Relaxed structures from a DFT study of Be on Ga's site at the As core of the 90° Shockley partial in GaAs (F-43m)

They can include metastable forms and reference structures, such as a clean host or a free molecule. Learned potentials proposed many of the starting structures, and made any amorphous part.

The defect in the dipole's cell (As288BeGa287, net moment 1 μB), relaxed in r2SCAN:
576
Lattice="19.6274 -19.6999 0.0151 21.968 19.6999 -0.0305 0 0 16.0337" pbc="T T T"
Ga 22.723 -15.989 0.009
As 15.68 -13.531 0.009
As 22.625 -13.535 0.006
Ga 18.002 -12.707 0.01
As 10.981 -10.254 0.021
As 17.972 -10.247 0.007
Ga 20.294 -9.432 0.004
As 20.336 -6.973 0.003
Ga 8.597 -6.12 0.016
Ga 15.706 -6.141 0.001
As 29.558 -3.757 0.003
As 8.505 -3.66 0.017
As 15.831 -3.683 -0.003
As 22.77 -3.694 -0.001
Ga 3.809 -2.868 0.012
Ga 18.194 -2.87 0.001
As 18.53 -0.424 0.001
Ga 1.107 0.42 0.014
As 35.444 2.825 0.001
As 21.143 2.871 -0.004
As 14.354 3.004 -0.008
Ga 23.476 3.706 -0.007
Ga 37.754 3.711 -0.014
Ga 16.642 3.754 -0.002
As 30.602 6.101 0.029
As 16.708 6.188 0.005
As 23.582 6.162 -0.003
Ga 19.002 6.992 -0.002
Ga 25.913 6.973 0.001
Ga 32.938 6.955 -0.002
As 19.02 9.438 0.001
As 25.947 9.436 -0.002
Ga 14.42 10.211 0.025
Ga 21.317 10.264 -0.007
Ga 28.272 10.258 0.009
As 21.277 12.719 -0.011
As 28.246 12.725 -0.007
Ga 16.666 13.46 -0.017
Ga 23.579 13.542 -0.013
As 23.472 15.999 -0.024
Ga 18.842 16.795 -0.023
As 3.455 -0.414 0.068
Ga 7.901 0.418 0.063
Ga 30.586 3.612 0.081
As 14.381 12.647 0.052
Ga 31.865 -3.03 0.206
Ga 13.894 0.622 0.257
As 32.427 -0.636 0.722
Ga 11.634 0.618 1.316
As 34.721 -0.621 1.738
Ga 12.179 -6.055 1.945
As 12.239 -3.57 1.857
As 28.79 -0.484 1.945
Ga 24.332 0.421 1.929
As 10.968 2.937 1.898
Ga 8.704 7.02 1.946
As 16.982 -16.816 2.009
Ga 19.286 -15.982 2.013
As 19.171 -13.531 2.011
As 26.046 -13.5 1.988
Ga 14.471 -12.744 2.015
Ga 21.477 -12.71 2.008
As 14.468 -10.261 2.009
As 21.443 -10.257 2.006
As 28.307 -10.253 1.987
Ga 30.618 -9.5 1.998
Ga 9.816 -9.393 2.029
Ga 16.804 -9.433 2.013
Ga 23.747 -9.431 2.004
As 30.597 -7.076 1.993
As 16.846 -6.964 2.018
As 23.776 -6.981 2.004
As 9.829 -6.9 2.016
Ga 19.187 -6.154 2.009
Ga 26.086 -6.181 1.992
As 5.022 -3.672 2.024
As 19.31 -3.693 2.016
As 26.169 -3.722 1.997
Ga 35.099 -3.042 2.005
Ga 21.651 -2.863 2
Ga 28.476 -2.947 2.005
Ga 14.682 -2.814 1.981
As 21.974 -0.413 1.983
Ga 17.495 0.421 2.027
Ga 39.271 0.431 1.967
As 4.238 2.876 1.998
As 17.715 2.874 2.004
As 24.639 2.869 1.986
Ga 34.152 3.571 2.006
Ga 20.023 3.701 2.003
Ga 27.014 3.662 1.995
Ga 6.49 3.763 1.96
Ga 13.21 3.832 1.97
As 27.089 6.134 1.999
As 34.101 6.073 1.994
As 13.264 6.249 1.997
As 20.127 6.155 2.003
Ga 29.436 6.94 2.039
Ga 15.572 6.989 2.009
Ga 22.436 6.986 2.002
As 15.576 9.422 2.023
As 22.47 9.445 2
As 29.462 9.429 2.013
Ga 17.865 10.241 2.006
Ga 24.785 10.268 2
As 17.82 12.688 2.001
As 24.758 12.731 1.995
Ga 20.106 13.522 1.993
Ga 27.076 13.566 2
As 20.001 15.976 1.982
Ga 22.281 16.814 1.978
As 21.963 19.273 1.98
Ga 32.883 -6.311 2.11
Ga 7.343 -2.798 2.062
As 15.196 -0.398 2.063
Ga 4.641 0.43 2.061
As 31.708 2.767 2.135
As 32.849 -3.877 2.236
As 7.028 -0.343 2.2
Ga 31.033 0.388 2.451
As 11.757 -0.362 3.651
Ga 11.182 -2.756 3.915
As 38.075 -0.431 3.911
Ga 27.649 0.395 3.902
Ga 35.687 0.412 3.875
Ga 9.858 3.812 3.929
As 9.845 6.239 3.945
As 20.439 -16.822 4.016
Ga 22.729 -15.988 4.018
As 15.676 -13.542 4.014
As 22.619 -13.54 4.013
Ga 17.999 -12.716 4.013
Ga 24.91 -12.715 4.007
As 10.982 -10.263 4.026
As 17.973 -10.258 4.013
As 24.868 -10.272 4.008
Ga 27.166 -9.476 3.999
Ga 13.306 -9.389 4.005
Ga 20.294 -9.44 4.011
As 20.333 -6.983 4.01
As 27.16 -7.044 4.006
As 13.327 -6.899 3.984
Ga 29.472 -6.34 4.013
Ga 22.65 -6.157 4.007
Ga 15.686 -6.111 4.02
Ga 8.671 -6.009 4.026
As 29.458 -3.924 4.003
As 36.232 -3.77 4.03
As 22.764 -3.7 4.004
As 15.78 -3.643 4.03
As 8.696 -3.499 4.029
Ga 3.783 -2.88 4.017
Ga 18.166 -2.852 4.017
Ga 25.083 -2.883 3.999
As 3.447 -0.424 4.016
As 25.348 -0.427 3.972
Ga 1.125 0.424 3.994
Ga 20.874 0.42 4.018
As 28.151 2.822 4.024
As 14.285 2.885 3.96
As 21.155 2.871 4.002
As 35.415 2.856 3.994
As 7.574 2.998 3.988
Ga 16.584 3.693 4.003
Ga 23.49 3.7 3.995
Ga 37.752 3.699 3.976
As 16.679 6.144 4.013
As 23.596 6.163 4
Ga 32.94 6.942 4.007
Ga 12.136 7.026 4.004
Ga 18.98 6.965 4.006
Ga 25.927 6.982 4.001
As 12.125 9.449 4.01
As 19.007 9.416 4.006
As 25.969 9.454 4
Ga 14.435 10.196 4.038
Ga 21.305 10.25 4.004
Ga 28.299 10.296 4.009
As 21.264 12.706 3.999
As 28.304 12.783 3.998
Ga 16.68 13.478 4.018
Ga 23.566 13.53 3.995
As 23.454 15.986 3.985
Ga 18.845 16.815 3.979
As 18.518 -0.407 4.069
Ga 14.058 0.416 4.053
Ga 30.571 3.607 4.131
As 30.596 6.095 4.072
As 14.415 12.623 4.078
Ga 31.668 -3.053 4.242
Ga 8.06 0.612 4.275
As 31.152 -0.645 4.771
Ga 10.315 0.61 5.339
As 28.85 -0.632 5.763
As 34.775 -0.484 5.925
Ga 39.246 0.42 5.926
As 10.942 2.93 5.911
As 16.959 -16.824 6.015
Ga 19.271 -15.993 6.019
As 19.161 -13.539 6.021
As 26.045 -13.499 6.025
Ga 14.508 -12.702 6.018
Ga 21.469 -12.719 6.02
As 21.434 -10.265 6.018
As 28.309 -10.254 6.006
As 14.486 -10.233 6.006
Ga 30.612 -9.476 6.035
Ga 9.817 -9.397 6.029
Ga 16.819 -9.423 6.015
Ga 23.738 -9.442 6.013
As 16.859 -6.963 6.011
As 23.762 -6.994 6.015
As 9.828 -6.904 6.027
Ga 19.197 -6.153 6.016
Ga 26.072 -6.21 6.021
Ga 12.176 -6.056 6.007
As 26.13 -3.761 6.014
As 4.999 -3.7 6.013
As 19.32 -3.697 6.01
As 12.229 -3.566 6.004
Ga 28.433 -3.041 5.998
Ga 35.072 -2.95 6.018
Ga 21.66 -2.868 6.012
Ga 7.309 -2.82 6.013
As 21.985 -0.42 6.017
Ga 4.476 0.427 6.047
Ga 24.309 0.432 5.999
As 4.234 2.884 6.01
As 17.696 2.868 6.011
As 24.622 2.879 6.008
Ga 13.231 3.731 5.974
Ga 20.016 3.689 6.004
Ga 26.981 3.69 6.004
Ga 34.233 3.688 6.037
Ga 6.499 3.765 6.018
As 20.122 6.148 6.008
As 13.251 6.177 5.998
As 27.078 6.154 6.014
As 34.154 6.151 6.01
Ga 8.71 7.012 5.967
Ga 15.552 6.966 6.019
Ga 22.435 6.976 6.004
Ga 29.421 6.968 6.048
As 15.569 9.404 6.041
As 22.467 9.434 6.005
As 29.456 9.447 6.021
Ga 17.863 10.222 6.012
Ga 24.783 10.255 6.004
As 17.828 12.668 6.014
As 24.749 12.715 5.997
Ga 20.106 13.527 6.003
Ga 27.065 13.543 5.996
As 20.002 15.986 5.988
Ga 22.284 16.824 5.988
As 21.975 19.284 5.962
As 30.595 -7.05 6.056
Ga 32.891 -6.298 6.097
Ga 14.642 -2.785 6.056
As 6.764 -0.405 6.096
Ga 17.331 0.424 6.069
As 32.862 -3.862 6.175
As 14.933 -0.333 6.195
As 31.908 2.82 6.151
Ga 32.547 0.435 6.463
As 10.193 -0.39 7.656
Ga 10.822 -2.783 7.916
As 25.509 -0.428 7.94
Ga 27.907 0.4 7.907
Ga 35.927 0.388 7.881
Ga 9.873 3.784 7.93
As 20.432 -16.823 8.025
Ga 22.723 -15.989 8.026
As 15.68 -13.53 8.027
As 22.625 -13.535 8.024
Ga 18.002 -12.707 8.028
Ga 24.907 -12.671 8.018
As 10.981 -10.253 8.038
As 17.972 -10.247 8.025
As 24.883 -10.232 8.019
Ga 13.314 -9.417 8.015
Ga 20.294 -9.432 8.024
Ga 27.19 -9.428 8.016
As 20.336 -6.973 8.026
As 27.209 -6.985 8.028
As 13.355 -6.942 7.991
Ga 22.662 -6.156 8.03
Ga 8.597 -6.12 8.032
Ga 15.706 -6.141 8.018
As 29.557 -3.758 8.043
As 36.222 -3.797 8.006
As 8.505 -3.66 8.033
As 15.831 -3.683 8.014
As 22.772 -3.694 8.02
Ga 3.809 -2.868 8.029
Ga 18.193 -2.87 8.019
Ga 25.098 -2.874 8.021
As 18.53 -0.424 8.018
As 38.225 -0.439 7.963
Ga 1.107 0.42 8.031
Ga 20.856 0.422 8.002
As 28.188 2.845 7.986
As 35.444 2.825 8.02
As 7.628 2.889 8
As 21.143 2.871 8.012
As 14.354 3.004 8.01
Ga 23.476 3.706 8.01
Ga 37.755 3.711 8.003
Ga 16.642 3.754 8.015
As 30.602 6.102 8.047
As 9.839 6.213 7.967
As 16.707 6.188 8.023
As 23.582 6.162 8.014
Ga 12.133 7.003 8.002
Ga 19.002 6.992 8.014
Ga 25.913 6.973 8.018
Ga 32.938 6.956 8.016
As 12.12 9.432 8.022
As 19.02 9.438 8.019
As 25.947 9.436 8.014
Ga 14.42 10.211 8.044
Ga 21.317 10.264 8.01
Ga 28.272 10.258 8.026
As 21.277 12.719 8.006
As 28.246 12.725 8.009
Ga 16.666 13.46 8.013
Ga 23.579 13.542 8.003
As 23.472 15.999 7.993
Ga 18.842 16.795 7.996
Ga 29.529 -6.225 8.097
As 3.454 -0.415 8.086
Ga 7.901 0.418 8.08
Ga 30.587 3.613 8.103
As 14.381 12.647 8.101
Ga 31.864 -3.03 8.24
Ga 13.894 0.622 8.274
As 32.427 -0.634 8.743
Ga 11.634 0.618 9.334
As 34.722 -0.623 9.755
As 12.239 -3.57 9.874
Ga 24.332 0.421 9.95
As 10.967 2.936 9.916
As 16.983 -16.816 10.026
Ga 19.287 -15.981 10.031
As 19.172 -13.53 10.028
As 26.048 -13.497 10.007
Ga 14.471 -12.744 10.032
Ga 21.478 -12.708 10.026
As 14.467 -10.261 10.026
As 21.445 -10.256 10.024
As 28.311 -10.246 10.015
Ga 9.816 -9.393 10.046
Ga 16.803 -9.433 10.031
Ga 23.749 -9.427 10.029
Ga 30.606 -9.436 10.031
As 16.844 -6.964 10.035
As 23.796 -6.978 10.03
As 9.828 -6.9 10.032
Ga 19.184 -6.154 10.029
Ga 12.178 -6.055 9.962
As 5.023 -3.671 10.041
As 19.309 -3.693 10.033
As 26.18 -3.731 10.019
Ga 35.093 -3.045 10.026
Ga 21.65 -2.863 10.02
Ga 14.681 -2.814 9.998
As 28.796 -0.505 9.972
As 21.973 -0.413 10
Ga 17.495 0.421 10.044
Ga 39.272 0.431 9.986
As 4.239 2.877 10.015
As 17.715 2.874 10.021
As 24.638 2.87 10.003
Ga 34.151 3.571 10.025
Ga 20.022 3.701 10.019
Ga 27.013 3.664 10.015
Ga 6.491 3.766 9.978
Ga 13.211 3.83 9.989
As 27.089 6.136 10.017
As 34.101 6.073 10.011
As 13.266 6.246 10.022
As 20.127 6.155 10.019
Ga 8.704 7.03 9.966
Ga 15.572 6.991 10.027
Ga 22.436 6.987 10.018
As 15.574 9.423 10.044
As 22.47 9.445 10.017
As 29.462 9.43 10.03
Ga 17.864 10.241 10.024
Ga 24.785 10.269 10.017
As 17.824 12.688 10.024
As 24.759 12.731 10.011
Ga 20.108 13.522 10.012
Ga 27.077 13.566 10.016
As 20.002 15.977 9.999
Ga 22.282 16.815 9.996
As 21.963 19.274 9.998
Ga 32.822 -6.321 10.142
Ga 26.12 -6.196 10.07
Ga 28.499 -2.979 10.083
Ga 7.343 -2.798 10.078
As 15.195 -0.399 10.079
Ga 4.641 0.431 10.078
Ga 29.436 6.941 10.056
As 30.519 -7.023 10.166
As 7.028 -0.343 10.217
As 31.708 2.764 10.154
As 32.848 -3.882 10.262
Ga 31.031 0.384 10.478
As 11.757 -0.362 11.669
Ga 11.182 -2.757 11.932
As 38.074 -0.431 11.928
Ga 27.65 0.392 11.916
Ga 35.686 0.411 11.892
Ga 9.858 3.816 11.946
As 20.442 -16.819 12.033
Ga 22.732 -15.981 12.035
As 15.676 -13.542 12.031
As 22.626 -13.532 12.03
Ga 17.999 -12.716 12.03
Ga 24.918 -12.698 12.024
As 10.981 -10.263 12.043
As 17.973 -10.258 12.03
As 24.888 -10.254 12.025
Ga 13.305 -9.39 12.022
Ga 20.294 -9.439 12.028
Ga 27.178 -9.407 12.016
As 20.334 -6.983 12.027
As 27.326 -6.989 12.024
As 13.325 -6.899 12.001
Be 29.467 -6.312 12.03
Ga 22.653 -6.16 12.024
Ga 15.684 -6.111 12.037
Ga 8.671 -6.009 12.043
As 29.463 -4.073 12.022
As 36.233 -3.771 12.047
As 22.766 -3.702 12.02
As 15.779 -3.643 12.047
As 8.696 -3.499 12.046
Ga 3.784 -2.88 12.034
Ga 18.164 -2.851 12.034
Ga 25.088 -2.888 12.015
As 3.448 -0.423 12.033
As 25.348 -0.43 11.989
Ga 1.127 0.427 12.011
Ga 20.873 0.421 12.035
As 28.15 2.82 12.041
As 14.287 2.881 11.977
As 21.155 2.872 12.019
As 35.415 2.855 12.011
As 7.574 2.999 12.005
Ga 16.584 3.693 12.02
Ga 23.489 3.701 12.011
Ga 37.752 3.699 11.993
As 16.68 6.144 12.029
As 9.845 6.241 11.961
As 23.596 6.163 12.017
Ga 32.939 6.942 12.024
Ga 12.134 7.038 12.022
Ga 18.98 6.964 12.022
Ga 25.927 6.984 12.018
As 19.008 9.415 12.023
As 12.117 9.457 12.027
As 25.969 9.456 12.017
Ga 21.305 10.25 12.021
Ga 28.299 10.297 12.026
As 21.268 12.706 12.016
As 28.305 12.783 12.015
Ga 16.669 13.476 12.034
Ga 23.569 13.53 12.012
As 23.455 15.986 12.002
Ga 18.844 16.815 11.996
As 18.517 -0.407 12.086
Ga 14.059 0.414 12.07
Ga 30.569 3.606 12.147
As 30.596 6.095 12.088
Ga 14.425 10.204 12.054
As 14.405 12.63 12.094
Ga 31.62 -3.088 12.259
Ga 8.06 0.613 12.291
As 31.144 -0.666 12.787
Ga 10.316 0.61 13.356
As 28.845 -0.654 13.769
As 30.524 -6.995 13.919
As 34.773 -0.485 13.94
Ga 39.246 0.42 13.942
As 10.942 2.93 13.927
As 16.96 -16.824 14.031
Ga 19.271 -15.993 14.035
As 19.162 -13.538 14.037
As 26.047 -13.495 14.04
Ga 14.507 -12.703 14.035
Ga 21.471 -12.717 14.035
As 21.436 -10.264 14.034
As 14.485 -10.234 14.023
As 28.314 -10.247 14.011
Ga 9.817 -9.397 14.046
Ga 16.818 -9.423 14.032
Ga 23.74 -9.438 14.022
Ga 30.602 -9.412 14.035
As 16.857 -6.963 14.027
As 23.782 -6.992 14.022
As 9.828 -6.904 14.045
Ga 19.194 -6.153 14.029
Ga 26.105 -6.226 13.977
Ga 12.175 -6.056 14.025
As 26.135 -3.772 14.026
As 5 -3.699 14.03
As 19.318 -3.697 14.026
As 12.229 -3.566 14.021
Ga 28.447 -3.074 13.959
Ga 35.065 -2.953 14.03
Ga 21.659 -2.868 14.024
Ga 7.309 -2.82 14.03
As 21.984 -0.419 14.032
Ga 24.308 0.433 14.011
As 4.235 2.885 14.026
As 17.697 2.868 14.028
As 24.621 2.879 14.024
Ga 13.232 3.729 13.989
Ga 20.017 3.69 14.021
Ga 26.979 3.692 14.017
Ga 6.499 3.768 14.034
As 20.123 6.148 14.026
As 34.153 6.15 14.027
As 13.253 6.174 14.008
As 27.078 6.155 14.03
Ga 8.71 7.023 13.981
Ga 15.552 6.968 14.034
Ga 22.435 6.976 14.021
As 22.468 9.434 14.022
As 29.456 9.447 14.038
Ga 17.862 10.222 14.028
Ga 24.783 10.255 14.021
As 17.832 12.667 14.024
As 24.75 12.716 14.015
Ga 20.108 13.527 14.017
Ga 27.066 13.544 14.013
As 20.003 15.986 14.004
Ga 22.284 16.824 14.005
As 21.975 19.285 13.978
Ga 32.83 -6.31 14.098
Ga 14.642 -2.785 14.073
As 6.765 -0.405 14.113
Ga 4.476 0.428 14.063
Ga 17.331 0.424 14.086
Ga 34.231 3.685 14.053
Ga 29.421 6.969 14.064
As 15.568 9.406 14.053
As 32.861 -3.868 14.182
As 14.934 -0.334 14.213
As 31.907 2.815 14.165
Ga 32.54 0.426 14.469
As 10.193 -0.39 15.673
Ga 10.822 -2.783 15.933
Ga 27.906 0.399 15.901
Ga 35.925 0.387 15.894
Ga 9.872 3.784 15.945
As 20.432 -16.823 16.041
Ga 24.907 -12.671 16.032
As 24.883 -10.232 16.031
Ga 13.314 -9.417 16.031
Ga 27.19 -9.428 16.014
As 27.209 -6.985 16.023
As 13.355 -6.942 16.008
Ga 22.661 -6.156 16.026
Ga 29.529 -6.224 15.994
As 36.222 -3.797 16.018
Ga 25.095 -2.873 16.018
As 25.508 -0.428 15.953
As 38.224 -0.439 15.979
Ga 20.856 0.422 16.017
As 28.187 2.844 15.996
As 7.628 2.89 16.016
As 9.839 6.214 15.978
Ga 12.133 7.003 16.004
As 12.121 9.432 16.004
